Relaxed surfaces of C3Ta2Nb2Si2 (P63/mmc)

Miller indices refer to the conventional cell with roughly a = 3.2 Å, c = 27.1 Å. A slab's termination, or an adsorbate's site, needn't be the most stable one. Unless it was free, the lattice is the bulk crystal's, which may come from another functional.

A (10-10) slab (24 C, 16 Nb, 16 Si and 16 Ta atoms), relaxed in r2SCAN:
72
Lattice="3.1549 0 0 0 27.6001 0 0 0 30.3825" pbc="T T F"
Si 0 19.527 7.809
Si 0 21.873 7.809
Nb 1.577 17.596 8.583
Nb 1.577 23.804 8.583
C 0 16.314 9.257
C 0 25.086 9.257
Si 1.577 19.551 10.184
Si 1.577 21.849 10.184
Ta 1.577 15.197 10.357
Ta 1.577 26.203 10.357
C 0 13.83 11.088
C 0 27.57 11.088
Nb 0 17.641 11.199
Nb 0 23.76 11.199
Ta 1.577 1.132 12.1
Ta 1.577 12.668 12.1
C 1.577 16.407 12.07
C 1.577 24.993 12.07
C 0 2.528 12.803
C 0 11.272 12.803
Ta 0 15.198 13.009
Si 0 19.552 12.998
Si 0 21.848 12.998
Ta 0 26.202 13.009
Nb 1.577 3.705 13.708
Nb 1.577 10.095 13.708
C 1.577 13.811 13.813
C 1.577 27.589 13.813
Nb 1.577 17.648 13.902
Nb 1.577 23.752 13.902
Si 0 5.725 14.366
Si 0 8.075 14.366
Ta 0 1.272 14.761
Ta 0 12.528 14.761
C 0 16.433 14.851
C 0 24.967 14.851
C 1.577 2.633 15.531
C 1.577 11.167 15.531
Ta 1.577 15.072 15.622
Ta 1.577 26.328 15.622
Si 1.577 19.525 16.017
Si 1.577 21.875 16.017
Nb 0 3.848 16.48
Nb 0 9.952 16.48
C 0 0.011 16.57
C 0 13.789 16.57
Nb 0 17.505 16.674
Nb 0 23.895 16.674
Ta 1.577 1.398 17.373
Si 1.577 5.752 17.384
Si 1.577 8.048 17.384
Ta 1.577 12.402 17.373
C 1.577 16.328 17.579
C 1.577 25.072 17.579
C 0 2.607 18.313
C 0 11.193 18.313
Ta 0 14.932 18.282
Ta 0 26.468 18.282
Nb 1.577 3.84 19.184
Nb 1.577 9.96 19.184
C 1.577 0.03 19.294
C 1.577 13.77 19.294
Ta 0 1.397 20.025
Ta 0 12.403 20.025
Si 0 5.751 20.199
Si 0 8.049 20.199
C 1.577 2.514 21.125
C 1.577 11.286 21.125
Nb 0 3.796 21.799
Nb 0 10.004 21.799
Si 1.577 5.727 22.573
Si 1.577 8.073 22.573

A (0001) slab (12 C, 8 Nb, 8 Si and 8 Ta atoms), relaxed in r2SCAN:
36
Lattice="3.1549 0 0 0 5.4644 0 0 0 40.2039" pbc="T T F"
Si 1.574 4.664 7.236
Si 3.152 2.955 7.291
Nb 1.574 2.684 9.419
Nb 3.152 5.3 9.352
C 1.574 0.817 10.564
C 3.152 3.578 10.618
Ta 3.152 1.732 11.834
Ta 1.574 4.481 11.853
C 1.574 2.649 13.176
C 3.152 5.386 13.177
Ta 1.574 0.828 14.5
Ta 3.152 3.561 14.504
C 3.152 1.741 15.748
C 1.574 4.473 15.749
Nb 1.574 2.655 16.962
Nb 3.152 5.383 16.955
Si 1.574 0.832 18.935
Si 3.152 3.564 18.935
Si 1.574 0.838 21.228
Si 3.152 3.571 21.228
Nb 1.574 2.66 23.208
Nb 3.152 5.396 23.2
C 3.152 1.75 24.414
C 1.574 4.483 24.414
Ta 1.574 0.838 25.659
Ta 3.152 3.571 25.663
C 1.574 2.664 26.986
C 3.152 5.392 26.987
Ta 3.152 1.76 28.309
Ta 1.574 4.476 28.329
C 1.574 0.857 29.545
C 3.152 3.56 29.599
Nb 3.152 5.428 30.743
Nb 1.574 2.579 30.811
Si 1.574 0.234 32.872
Si 3.152 1.944 32.926

A (10-11) slab (24 C, 16 Nb, 16 Si and 16 Ta atoms), relaxed in r2SCAN with the first 44 atoms held:
72
Lattice="3.1549 0 0 1.5774 27.7351 0 0 0 30.5664" pbc="T T F"
Si 1.577 21.293 11.788
C 3.155 13.195 11.901
Ta 1.577 25.699 12.224
Nb 3.155 16.959 12.274
C 3.155 1.843 12.608
Ta 1.577 11.787 12.677
Nb 3.155 23.163 12.888
C 1.577 15.666 13.061
C 3.155 26.928 13.26
C 3.155 10.454 13.46
Nb 1.577 2.957 13.633
Ta 3.155 14.334 13.844
C 1.577 24.277 13.913
Nb 1.577 9.161 14.247
Ta 3.155 0.421 14.297
Si 3.155 18.739 14.28
Si 3.155 21.024 14.506
C 1.577 12.925 14.62
Si 3.155 4.827 14.733
Ta 3.155 25.43 14.943
Si 3.155 7.112 14.96
Nb 1.577 16.69 14.993
C 1.577 1.574 15.327
Ta 3.155 11.517 15.396
Nb 1.577 22.894 15.607
C 3.155 15.397 15.78
C 1.577 26.658 15.979
C 1.577 10.185 16.179
Nb 3.155 2.688 16.352
Ta 1.577 14.064 16.563
C 3.155 24.008 16.632
Ta 1.577 0.152 17.016
Nb 3.155 8.892 16.966
Si 1.577 18.47 16.999
Si 1.577 20.755 17.225
C 3.155 12.656 17.339
Si 1.577 4.558 17.452
Si 1.577 6.843 17.679
Nb 3.155 16.421 17.712
Ta 1.577 25.161 17.662
C 3.155 1.305 18.046
Ta 1.577 11.248 18.115
C 1.577 15.127 18.499
C 3.155 26.389 18.698
Nb 3.155 23.735 7.674
C 1.577 24.887 8.432
Si 3.155 21.528 8.931
Si 3.155 19.182 9.031
Ta 3.155 25.956 9.644
Nb 1.577 17.205 9.689
C 3.155 15.841 10.249
Nb 1.577 23.362 10.21
C 1.577 27.248 10.514
Ta 1.577 14.614 11.246
C 3.155 24.558 11.181
Si 1.577 18.985 11.513
Ta 1.577 0.551 11.675
C 3.155 9.945 18.912
Nb 1.577 2.46 19.012
Ta 3.155 13.688 19.16
Nb 1.577 8.615 19.627
Ta 1.577 27.66 19.608
C 1.577 12.445 20.091
Si 3.155 4.295 20.211
Si 3.155 6.585 20.445
Ta 3.155 10.995 20.716
C 1.577 0.947 20.805
Nb 3.155 2.182 21.58
C 1.577 9.754 21.684
Nb 3.155 8.391 22.203
Si 1.577 4.05 22.538
Si 1.577 6.371 22.769

A (10-12) slab (24 C, 16 Nb, 16 Si and 16 Ta atoms), relaxed in r2SCAN with the first 40 atoms held:
72
Lattice="3.1549 0 0 0 28.1359 0 0 0 29.7703" pbc="T T F"
Ta 0 27.667 12.016
C 0 9.598 12.152
C 1.577 14.823 12.258
Ta 1.577 24.891 12.394
Nb 1.577 8.235 12.81
Nb 0 22.302 12.81
Si 0 3.874 12.875
Ta 0 13.422 12.909
C 1.577 0.579 13.151
Si 0 6.126 13.321
C 1.577 11.945 13.545
C 0 26.013 13.545
Si 0 17.765 13.769
C 1.577 23.312 13.939
Ta 0 10.469 14.181
Si 0 20.017 14.215
Nb 0 1.588 14.28
Nb 1.577 15.656 14.28
Ta 1.577 27.136 14.696
C 1.577 9.067 14.832
C 0 14.293 14.938
Ta 0 24.36 15.075
Nb 0 7.704 15.491
Nb 1.577 21.772 15.491
Si 1.577 3.343 15.556
Ta 1.577 12.891 15.589
C 0 0.048 15.832
Si 1.577 5.595 16.002
C 0 11.415 16.225
C 1.577 25.483 16.225
Si 1.577 17.234 16.449
C 0 22.782 16.619
Ta 1.577 9.938 16.861
Si 1.577 19.487 16.895
Nb 1.577 1.058 16.96
Nb 0 15.126 16.96
Ta 0 26.605 17.376
C 0 8.537 17.512
C 1.577 13.762 17.618
Ta 1.577 23.829 17.755
Nb 0 23.393 7.69
Si 0 18.718 8.608
C 1.577 24.474 8.552
Si 0 21.067 8.719
Nb 1.577 16.685 9.081
C 0 15.279 9.507
Ta 0 25.435 9.86
Nb 1.577 22.786 10.164
Ta 1.577 13.945 10.356
C 0 12.436 10.826
C 1.577 26.67 10.812
Si 1.577 18.287 11.052
C 0 23.874 11.245
Si 1.577 20.567 11.482
Ta 1.577 11.1 11.633
Nb 0 16.212 11.652
Nb 1.577 7.148 18.119
Ta 0 12.26 18.137
Si 0 2.793 18.288
C 1.577 27.622 18.525
Si 0 5.074 18.718
C 1.577 10.924 18.944
C 0 24.826 18.958
Ta 0 9.415 19.414
Nb 0 0.574 19.606
Ta 1.577 26.061 19.911
C 1.577 8.081 20.264
Nb 0 6.676 20.689
Si 1.577 2.293 21.052
Si 1.577 4.643 21.163
C 0 27.022 21.219
Nb 1.577 28.103 22.08

A (10-13) slab (24 C, 16 Nb, 16 Si and 16 Ta atoms), relaxed in r2SCAN with the first 27 atoms held:
72
Lattice="3.1549 0 0 1.5774 28.7915 0 0 0 27.5305" pbc="T T F"
Si 3.155 5.122 11.691
Ta 3.155 12.425 11.96
Nb 3.155 0.515 12.223
Ta 3.155 26.691 12.396
C 1.577 10.896 12.456
Ta 1.577 23.892 12.515
Nb 3.155 21.276 12.688
Ta 3.155 9.366 12.952
Si 3.155 16.669 13.22
C 1.577 7.91 13.469
Nb 1.577 14.522 13.533
C 1.577 27.628 13.625
Si 1.577 2.143 13.657
C 3.155 24.902 13.765
Si 3.155 18.87 13.874
C 1.577 22.176 13.906
Nb 3.155 6.491 13.998
C 3.155 13.103 14.061
Si 1.577 4.345 14.31
Ta 1.577 11.647 14.579
Nb 3.155 28.529 14.842
Ta 1.577 25.913 15.015
C 3.155 10.118 15.075
Ta 3.155 23.114 15.134
Nb 1.577 20.498 15.307
Ta 1.577 8.588 15.571
Si 1.577 15.891 15.839
Nb 3.155 22.685 7.683
Si 3.155 18.049 8.236
Nb 1.577 16.001 8.47
Si 3.155 20.349 8.576
C 1.577 23.685 8.61
C 3.155 14.561 8.74
C 3.155 26.541 8.762
Ta 1.577 13.155 9.452
C 3.155 11.624 9.792
Ta 3.155 24.74 9.779
Ta 1.577 27.325 9.83
Nb 1.577 21.959 10.152
Ta 1.577 10.216 10.471
Si 1.577 17.421 10.584
C 3.155 8.672 10.79
Nb 3.155 15.294 10.964
C 3.155 28.448 11.033
C 1.577 25.7 11.146
Si 1.577 19.639 11.247
C 3.155 22.979 11.278
Nb 1.577 7.296 11.408
C 1.577 13.854 11.418
Si 3.155 2.881 11.504
Si 1.577 18.13 16.046
C 3.155 7.152 16.114
Nb 3.155 13.716 16.121
Si 3.155 1.354 16.333
C 3.155 26.833 16.266
C 1.577 24.12 16.378
Nb 1.577 5.709 16.57
C 3.155 21.388 16.627
C 1.577 12.339 16.742
Si 3.155 3.586 16.957
Ta 3.155 10.792 17.062
Nb 1.577 27.824 17.414
Ta 1.577 22.433 17.573
Ta 3.155 25.173 17.615
C 1.577 9.383 17.74
Ta 3.155 7.849 18.079
C 1.577 6.44 18.794
C 1.577 26.048 18.925
Si 1.577 0.626 18.999
Nb 3.155 5.001 19.072
Si 1.577 2.945 19.326
Nb 3.155 27.055 19.873

A (10-13) slab (36 C, 24 Nb, 24 Si and 24 Ta atoms), relaxed in r2SCAN with the first 27 atoms held:
108
Lattice="3.1549 0 0 1.5774 28.7915 0 0 0 32.7688" pbc="T T F"
Si 1.577 4.345 14.31
Ta 1.577 11.647 14.579
Nb 3.155 28.529 14.842
Ta 1.577 25.913 15.015
C 3.155 10.118 15.075
Ta 3.155 23.114 15.134
Nb 1.577 20.498 15.307
Ta 1.577 8.588 15.571
Si 1.577 15.891 15.839
C 3.155 7.132 16.088
Nb 3.155 13.744 16.152
C 3.155 26.851 16.244
Si 3.155 1.366 16.276
C 1.577 24.125 16.384
Si 1.577 18.092 16.493
C 3.155 21.399 16.525
Nb 1.577 5.714 16.617
C 1.577 12.325 16.68
Si 3.155 3.567 16.929
Ta 3.155 10.869 17.198
Nb 1.577 27.751 17.461
Ta 3.155 25.135 17.635
C 1.577 9.34 17.694
Ta 1.577 22.336 17.753
Nb 3.155 19.72 17.927
Ta 3.155 7.811 18.19
Si 3.155 15.113 18.458
Nb 3.155 22.584 7.702
Si 3.155 17.993 8.242
Nb 1.577 15.96 8.49
Si 3.155 20.271 8.615
C 1.577 23.598 8.62
C 3.155 26.438 8.74
C 3.155 14.535 8.776
Ta 1.577 13.141 9.5
C 3.155 11.626 9.823
Ta 3.155 24.651 9.767
Ta 1.577 27.226 9.803
Nb 1.577 21.891 10.187
Ta 1.577 10.225 10.487
Si 1.577 17.382 10.588
C 3.155 8.7 10.788
Nb 3.155 15.286 11.011
C 3.155 28.372 10.965
C 1.577 25.636 11.142
Si 1.577 19.598 11.242
C 3.155 22.917 11.299
Si 3.155 2.911 11.393
Nb 1.577 7.335 11.391
C 1.577 13.837 11.457
Si 3.155 5.219 11.595
Ta 3.155 12.397 12.022
Nb 3.155 0.426 12.115
Ta 3.155 26.631 12.435
C 1.577 10.878 12.468
Ta 1.577 23.897 12.49
Nb 3.155 21.225 12.738
Ta 3.155 9.367 12.998
Si 3.155 16.654 13.22
Si 1.577 2.261 13.29
C 1.577 7.894 13.446
Nb 1.577 14.524 13.552
C 1.577 27.623 13.61
C 3.155 24.878 13.78
Si 3.155 18.874 13.866
C 1.577 22.182 13.91
Nb 3.155 6.484 14.01
C 3.155 13.107 14.089
C 1.577 6.348 18.679
Nb 1.577 12.973 18.758
Si 1.577 0.58 18.903
C 1.577 26.063 18.86
C 3.155 23.359 18.982
Nb 3.155 4.931 19.214
C 1.577 20.623 19.158
C 3.155 11.561 19.323
Si 1.577 2.797 19.545
Si 3.155 17.175 19.57
Ta 1.577 10.087 19.772
Nb 3.155 26.992 20.048
C 3.155 8.575 20.302
Ta 1.577 24.305 20.252
Ta 3.155 21.614 20.374
Ta 1.577 7.051 20.747
Nb 1.577 19.066 20.686
Si 1.577 14.244 21.179
C 3.155 5.609 21.31
Nb 3.155 12.122 21.379
Si 1.577 16.56 21.406
C 3.155 25.315 21.474
Si 1.577 28.633 21.518
C 1.577 22.626 21.636
Nb 1.577 4.158 21.755
C 1.577 10.753 21.981
C 3.155 19.929 21.969
Si 3.155 2.06 22.169
Ta 3.155 9.225 22.283
Nb 1.577 26.33 22.609
C 1.577 7.819 22.947
Ta 1.577 20.996 22.872
Ta 3.155 23.707 22.875
Ta 3.155 6.3 23.268
C 1.577 4.901 23.99
Si 3.155 27.939 24.146
C 1.577 24.575 24.158
Nb 3.155 3.472 24.277
Si 1.577 1.435 24.541
Nb 3.155 25.605 25.084

A (10-16) slab (30 C, 20 Nb, 20 Si and 20 Ta atoms), relaxed in r2SCAN:
90
Lattice="3.1549 0 0 0 32.1015 0 0 0 26.252" pbc="T T F"
Ta 0 31.267 7.753
Si 1.577 4.247 7.923
Nb 1.577 1.772 8.1
C 1.577 16.309 8.071
C 1.577 26.503 8.054
Nb 0 17.769 8.158
C 1.577 13.209 8.389
Ta 0 14.77 8.43
Si 1.577 6.516 8.525
Si 1.577 19.843 8.451
C 0 29.395 8.511
C 1.577 10.118 8.617
Ta 0 11.675 8.69
Nb 0 8.635 8.869
Nb 1.577 24.723 8.895
C 1.577 31.923 8.994
Ta 0 27.334 9.148
Si 1.577 22.042 9.242
Si 0 3.114 9.617
Ta 1.577 29.95 9.96
C 0 25.24 10.223
Nb 0 0.505 10.425
Nb 1.577 16.478 10.411
C 0 14.961 10.496
Si 0 18.663 10.507
Ta 1.577 13.423 10.704
C 0 11.835 10.775
C 1.577 27.909 10.779
Ta 1.577 10.235 10.904
Si 0 5.023 10.985
C 0 8.682 11.009
Nb 1.577 7.169 11.206
Nb 0 23.213 11.202
C 0 30.604 11.357
Ta 1.577 25.876 11.629
Si 0 20.666 11.667
Si 1.577 1.672 12.222
Ta 0 28.578 12.264
C 1.577 23.854 12.561
Nb 0 15.122 12.686
Nb 1.577 31.187 12.759
C 1.577 13.609 12.884
Si 1.577 17.264 12.882
Ta 0 12.047 13.013
C 1.577 10.47 13.126
C 0 26.52 13.126
Ta 0 8.893 13.239
Si 1.577 3.675 13.37
C 1.577 7.33 13.368
Nb 1.577 21.854 13.493
Nb 0 5.818 13.566
C 1.577 29.187 13.691
Si 1.577 19.268 14.03
Ta 0 24.463 13.988
Si 0 0.274 14.585
Ta 1.577 27.165 14.623
C 0 22.437 14.895
Nb 1.577 13.77 15.046
Nb 0 29.828 15.05
C 0 12.258 15.243
Ta 1.577 10.705 15.348
Si 0 15.917 15.267
Ta 1.577 7.516 15.548
C 0 9.105 15.477
C 1.577 25.132 15.473
Si 0 2.276 15.745
Nb 1.577 4.461 15.841
C 0 5.978 15.756
Nb 0 20.435 15.827
C 0 27.801 16.029
Ta 1.577 23.091 16.292
Si 0 17.826 16.635
Si 1.577 30.999 17.01
Ta 0 25.707 17.104
C 1.577 21.118 17.258
Nb 0 12.304 17.383
Nb 1.577 28.318 17.357
Ta 0 9.265 17.562
C 1.577 10.821 17.635
Si 1.577 14.424 17.727
C 0 23.646 17.741
Si 1.577 1.096 17.801
Ta 0 6.169 17.822
C 1.577 7.73 17.863
Nb 0 3.17 18.094
C 1.577 4.631 18.181
Nb 1.577 19.167 18.152
C 1.577 26.538 18.198
Si 1.577 16.692 18.329
Ta 0 21.774 18.499
